Relaxed structures from a DFT study of a free-standing (111) film of 8 cation layers cut from polar orthorhombic (Pca21) Hf0.5Zr0.5O2; polar axis c, Hf and Zr in alternate planes, with 1 × (F⁻ added on the positive face and O replaced by F on the negative face) per 45 Å² cell

They can include metastable forms, forms that only their symmetry keeps from distorting, and reference structures, such as a clean host or a free molecule. Many lattices were held, and may come from another functional. Learned potentials proposed many of the starting structures, and made any amorphous part.

A film (2 F, 16 Hf, 63 O and 16 Zr atoms), relaxed in r2SCAN+rVV10:
97
Lattice="7.1419 0 0 3.5415 6.3552 0 0 0 37.3" pbc="T T F"
F 6.023 4.607 7
O 0.827 0.255 7.551
O 8.749 5.75 7.585
O 3.676 2.563 7.735
Zr 3.539 4.92 8.238
Hf 5.239 1.32 8.49
Zr 1.847 1.699 8.457
O 6.909 2.556 8.451
Hf 7.201 4.646 8.581
O 3.387 0.302 9.125
O 9.07 3.741 9.258
O 5.094 4.64 9.492
O 6.378 0.04 9.738
O 4.65 2.062 10.389
O 1.6 1.429 10.494
O 7.254 4.633 10.787
Zr 3.494 0.458 11.263
Zr 5.36 3.716 11.344
Hf 8.826 3.37 11.416
Hf 7.183 0.246 11.559
O 3.346 4.506 11.639
O 6.975 2.303 12.05
O 5.46 5.78 12.235
O 5.182 0.219 12.358
O 2.865 2.041 12.602
O 8.188 4.082 13.352
O 5.165 3.441 13.459
O 7.262 0.296 13.784
Zr 7.039 2.477 14.188
Zr 8.927 5.717 14.299
Hf 5.236 5.369 14.38
O 3.37 0.164 14.52
Hf 3.597 2.268 14.486
O 3.382 4.313 15.008
O 5.453 1.441 15.169
O 1.604 2.217 15.279
O 6.426 4.063 15.56
O 4.617 6.085 16.313
O 8.721 5.461 16.405
O 3.673 2.309 16.723
Zr 3.453 4.49 17.143
Zr 1.798 1.383 17.236
Hf 5.248 1.032 17.321
Hf 7.152 4.284 17.436
O 6.928 2.176 17.454
O 6.938 6.329 17.953
O 9.007 3.456 18.115
O 5.16 4.224 18.229
O 9.978 6.078 18.507
O 1.591 1.121 19.349
O 4.635 1.744 19.256
O 7.228 4.322 19.672
Zr 3.467 0.151 20.087
Zr 5.353 3.395 20.184
Hf 8.803 3.046 20.272
O 3.342 4.19 20.396
Hf 3.562 6.3 20.381
O 6.952 1.987 20.905
O 5.418 5.473 21.059
O 8.714 6.239 21.178
O 2.856 1.737 21.45
O 8.193 3.759 22.206
O 5.144 3.138 22.296
O 3.637 6.332 22.625
Zr 7.02 2.16 23.04
Zr 8.901 5.416 23.139
Hf 5.216 5.058 23.206
Hf 3.574 1.956 23.329
O 6.895 6.203 23.342
O 3.36 4.001 23.852
O 5.424 1.14 24.013
O 1.585 1.886 24.117
O 6.426 3.76 24.387
O 4.629 5.743 25.154
O 8.718 5.174 25.261
O 3.642 2 25.571
Zr 3.432 4.183 25.973
Zr 1.778 1.05 26.081
Hf 5.211 0.745 26.208
O 6.909 1.865 26.278
Hf 7.129 3.993 26.259
O 6.917 6.007 26.819
O 1.825 3.163 26.939
O 5.155 3.851 27.058
O 10.022 5.776 27.348
O 4.587 1.442 28.133
O 1.583 0.868 28.161
O 7.214 4.05 28.527
Hf 1.569 2.698 29.002
Zr 5.3 3.173 29.003
Zr 6.994 6.161 29.019
Hf 3.41 6.051 29.246
O 3.276 3.785 29.28
O 6.894 1.818 29.736
O 5.262 5.21 29.799
O 8.697 5.854 29.982
F 2.742 1.427 30.3

A film (2 F, 16 Hf, 63 O and 16 Zr atoms), relaxed in r2SCAN+rVV10:
97
Lattice="7.1419 0 0 3.5415 6.3552 0 0 0 37.3" pbc="T T F"
F 8.38 3.388 7.003
O 0.992 0.138 7.489
O 8.76 5.853 7.598
O 3.7 2.61 7.77
Zr 1.793 1.767 8.33
Zr 3.474 4.949 8.272
Hf 5.159 1.367 8.541
O 6.814 2.558 8.607
Hf 7.345 4.591 8.633
O 3.383 0.274 9.11
O 5.181 4.563 9.335
O 9.108 3.791 9.374
O 6.425 0.043 9.722
O 1.599 1.455 10.448
O 4.595 2.072 10.436
O 7.273 4.652 10.773
Zr 3.469 0.466 11.237
Zr 5.374 3.738 11.296
Hf 8.85 3.359 11.442
Hf 7.189 0.277 11.55
O 3.381 4.517 11.61
O 6.969 2.324 12.036
O 5.456 5.785 12.205
O 5.182 0.216 12.334
O 2.834 2.035 12.615
O 5.162 3.447 13.433
O 8.184 4.094 13.353
O 7.267 0.312 13.77
Zr 7.032 2.49 14.179
Zr 8.925 5.737 14.28
Hf 5.232 5.372 14.364
O 3.365 0.17 14.507
Hf 3.595 2.278 14.481
O 3.379 4.324 14.992
O 5.45 1.449 15.158
O 1.598 2.231 15.276
O 6.411 4.069 15.552
O 4.613 6.093 16.299
O 8.716 5.468 16.392
O 3.67 2.317 16.711
Zr 3.449 4.498 17.131
Zr 1.792 1.39 17.225
Hf 5.244 1.038 17.312
O 6.922 2.184 17.444
Hf 7.147 4.292 17.426
O 6.933 6.337 17.944
O 9.003 3.464 18.106
O 5.155 4.232 18.22
O 9.975 6.086 18.497
O 4.631 1.751 19.247
O 1.587 1.13 19.34
O 7.222 4.331 19.662
Zr 3.461 0.159 20.078
Zr 5.347 3.404 20.175
Hf 8.798 3.054 20.263
O 3.337 4.198 20.388
Hf 3.557 6.308 20.373
O 6.947 1.996 20.897
O 5.413 5.482 21.051
O 8.709 6.247 21.17
O 2.852 1.746 21.442
O 8.189 3.768 22.199
O 5.14 3.148 22.288
O 3.632 6.341 22.617
Zr 7.015 2.17 23.032
Zr 8.896 5.426 23.132
Hf 5.211 5.067 23.199
Hf 3.57 1.966 23.322
O 6.89 6.213 23.334
O 3.356 4.011 23.846
O 5.42 1.15 24.006
O 1.581 1.895 24.111
O 6.423 3.77 24.381
O 4.626 5.753 25.149
O 8.715 5.185 25.256
O 3.638 2.01 25.565
Zr 3.429 4.193 25.968
Zr 1.773 1.06 26.075
Hf 5.207 0.755 26.203
O 6.906 1.875 26.272
Hf 7.126 4.003 26.254
O 6.914 6.017 26.815
O 1.822 3.174 26.933
O 5.152 3.862 27.053
O 10.019 5.786 27.343
O 4.583 1.453 28.129
O 1.581 0.878 28.156
O 7.211 4.06 28.523
Hf 1.567 2.709 28.998
Zr 5.298 3.184 28.999
Zr 6.991 6.172 29.015
Hf 3.407 6.061 29.24
O 3.273 3.796 29.277
O 6.892 1.829 29.731
O 5.259 5.221 29.794
O 8.694 5.866 29.978
F 2.737 1.438 30.297
